Relaxed structures: P4/mcc TaTe4(100) on P-3m1 PtTe2(0001)

3 cells of TaTe4(100) on 10 of PtTe2(0001), with [001] along [1-100]; the film is strained by +2.8% and +2.0% in the plane and −0.7% along its normal. The learned potential PET-MAD placed the film on the substrate, for up to three pairs of terminations. DFT then relaxed up to 6 Å on each side of the interface, with the rest of the substrate held and the rest of the film rigid, and the same atoms of each slab alone.

The interface (30 Pt, 12 Ta and 108 Te atoms), relaxed in r2SCAN+rVV10:
150
Lattice="0 7.0017 0 -20.2122 0 0 0 0 40.32" pbc="T T F"
Te -18.195 1.163 6.695
Te -14.153 1.163 6.695
Te -10.11 1.163 6.695
Te -6.068 1.163 6.695
Te -2.025 1.163 6.695
Te -16.174 4.663 6.695
Te -12.131 4.663 6.695
Te -8.089 4.663 6.695
Te -4.047 4.663 6.695
Te -0.004 4.663 6.695
Pt -18.194 3.496 8.077
Pt -14.152 3.496 8.077
Pt -10.109 3.496 8.077
Pt -6.067 3.496 8.077
Pt -2.025 3.496 8.077
Pt -16.173 6.997 8.077
Pt -12.131 6.997 8.077
Pt -8.088 6.997 8.077
Pt -4.046 6.997 8.077
Pt -0.003 6.997 8.077
Te -16.174 2.33 9.436
Te -12.132 2.33 9.436
Te -8.089 2.33 9.436
Te -4.047 2.33 9.436
Te -0.004 2.33 9.436
Te -18.195 5.831 9.436
Te -14.153 5.831 9.436
Te -10.111 5.831 9.436
Te -6.068 5.831 9.436
Te -2.026 5.831 9.436
Te -18.191 1.167 12.085
Te -14.149 1.167 12.085
Te -10.106 1.167 12.085
Te -6.064 1.167 12.085
Te -2.021 1.167 12.085
Te -16.17 4.668 12.085
Te -12.127 4.668 12.085
Te -8.085 4.668 12.085
Te -4.042 4.668 12.085
Te 0 4.668 12.085
Pt -16.17 0 13.448
Pt -12.127 0 13.448
Pt -8.085 0 13.448
Pt -4.042 0 13.448
Pt 0 0 13.448
Pt -18.191 3.501 13.448
Pt -14.149 3.501 13.448
Pt -10.106 3.501 13.448
Pt -6.064 3.501 13.448
Pt -2.021 3.501 13.448
Te -16.17 2.334 14.811
Te -12.127 2.334 14.811
Te -8.085 2.334 14.811
Te -4.042 2.334 14.811
Te 0 2.334 14.811
Te -18.191 5.835 14.811
Te -14.149 5.835 14.811
Te -10.106 5.835 14.811
Te -6.064 5.835 14.811
Te -2.021 5.835 14.811
Te -18.185 1.219 17.415
Te -14.129 1.232 17.435
Te -10.107 1.214 17.441
Te -6.062 1.244 17.428
Te -2.019 1.251 17.43
Te -20.206 4.741 17.419
Te -16.171 4.74 17.42
Te -12.117 4.705 17.436
Te -4.044 4.739 17.422
Te -8.093 4.739 17.453
Pt -12.118 0.023 18.782
Pt -16.157 0.063 18.767
Pt -8.083 0.064 18.781
Pt -4.033 0.067 18.763
Pt 0 0.061 18.767
Pt -18.194 3.546 18.754
Pt -10.104 3.529 18.795
Pt -14.149 3.558 18.769
Pt -6.068 3.57 18.777
Pt -2.015 3.577 18.765
Te -12.145 2.334 20.145
Te -4.037 2.408 20.128
Te -18.176 5.873 20.111
Te -6.056 5.912 20.148
Te -16.163 2.398 20.152
Te -8.068 2.381 20.198
Te -0.002 2.375 20.152
Te -10.09 5.84 20.165
Te -14.159 5.879 20.177
Te -2.02 5.895 20.172
Te -12.126 4.35 22.937
Te -4.063 0.619 22.991
Te -17.547 0.747 22.961
Te -10.748 0.846 22.968
Te -5.42 4.123 22.995
Te -18.912 4.242 22.988
Te -6.848 0.662 24.115
Te -0.149 0.73 24.116
Te -13.596 0.821 24.095
Te -2.586 4.154 24.12
Te -16.091 4.255 24.095
Te -9.329 4.307 24.109
Ta -4.718 2.381 25.129
Ta -18.213 2.486 25.114
Ta -11.471 2.583 25.093
Ta -4.729 5.875 25.131
Ta -18.215 5.992 25.108
Ta -11.465 6.08 25.095
Te -2.537 0.654 26.037
Te -16.023 0.75 26
Te -9.296 0.803 26.008
Te -6.913 4.162 26.026
Te -0.182 4.23 26.031
Te -13.648 4.315 25.987
Te -19.144 0.738 27.218
Te -5.677 0.659 27.225
Te -12.412 0.811 27.209
Te -17.263 4.245 27.215
Te -3.781 4.158 27.231
Te -10.533 4.309 27.209
Te -17.182 0.738 29.404
Te -10.445 0.738 29.404
Te -3.708 0.738 29.404
Te -19.233 4.24 29.402
Te -12.495 4.24 29.402
Te -5.758 4.24 29.402
Te -13.64 0.738 30.641
Te -6.902 0.738 30.641
Te -0.165 0.738 30.641
Te -16.036 4.244 30.645
Te -9.299 4.244 30.645
Te -2.561 4.244 30.645
Ta -18.208 2.493 31.482
Ta -11.47 2.493 31.482
Ta -4.733 2.493 31.482
Ta -18.209 5.995 31.484
Ta -11.472 5.995 31.484
Ta -4.734 5.995 31.484
Te -16.114 0.737 32.569
Te -9.377 0.737 32.569
Te -2.64 0.737 32.569
Te -13.562 4.242 32.575
Te -6.825 4.242 32.575
Te -0.088 4.242 32.575
Te -18.809 0.738 33.669
Te -12.072 0.738 33.669
Te -5.334 0.738 33.669
Te -17.604 4.238 33.666
Te -10.866 4.238 33.666
Te -4.129 4.238 33.666

The strained slab of P4/mcc TaTe4(100) alone (12 Ta and 48 Te atoms), relaxed in r2SCAN+rVV10:
60
Lattice="0 7.0017 0 -20.2122 0 0 0 0 24" pbc="T T F"
Te -17.35 0.756 6.576
Te -5.553 4.262 6.577
Te -10.807 0.76 6.673
Te -12.097 4.261 6.673
Te -3.985 0.762 7.014
Te -18.917 4.257 7.011
Te -19.96 0.757 7.55
Te -2.943 4.262 7.551
Te -13.528 0.76 7.825
Te -9.376 4.261 7.824
Te -6.986 0.761 8.014
Te -15.917 4.258 8.014
Ta -11.452 2.511 8.849
Ta -11.451 6.012 8.849
Ta -17.952 2.262 8.908
Ta -4.951 2.757 8.91
Ta -4.951 5.767 8.91
Ta -17.952 6.253 8.909
Te -2.692 0.761 9.387
Te 0.001 4.258 9.382
Te -9.306 0.761 9.776
Te -13.597 4.261 9.775
Te -15.777 0.757 9.869
Te -7.126 4.262 9.869
Te -5.708 0.761 10.947
Te -17.196 4.258 10.947
Te -19.13 0.757 10.978
Te -12.395 0.761 10.975
Te -10.509 4.262 10.976
Te -3.774 4.262 10.98
Te -17.165 0.761 13.095
Te -10.428 0.761 13.095
Te -3.69 0.761 13.095
Te -19.216 4.263 13.093
Te -12.478 4.263 13.093
Te -5.741 4.263 13.093
Te -13.623 0.761 14.332
Te -6.885 0.761 14.332
Te -0.148 0.761 14.332
Te -16.019 4.267 14.337
Te -9.281 4.267 14.337
Te -2.544 4.267 14.337
Ta -18.191 2.517 15.173
Ta -11.453 2.517 15.173
Ta -4.716 2.517 15.173
Ta -18.192 6.019 15.175
Ta -11.454 6.019 15.175
Ta -4.717 6.019 15.175
Te -16.097 0.761 16.26
Te -9.36 0.761 16.26
Te -2.623 0.761 16.26
Te -13.545 4.265 16.267
Te -6.808 4.265 16.267
Te -0.07 4.265 16.267
Te -18.792 0.761 17.36
Te -12.055 0.761 17.36
Te -5.317 0.761 17.36
Te -17.587 4.262 17.357
Te -10.849 4.262 17.357
Te -4.112 4.262 17.357
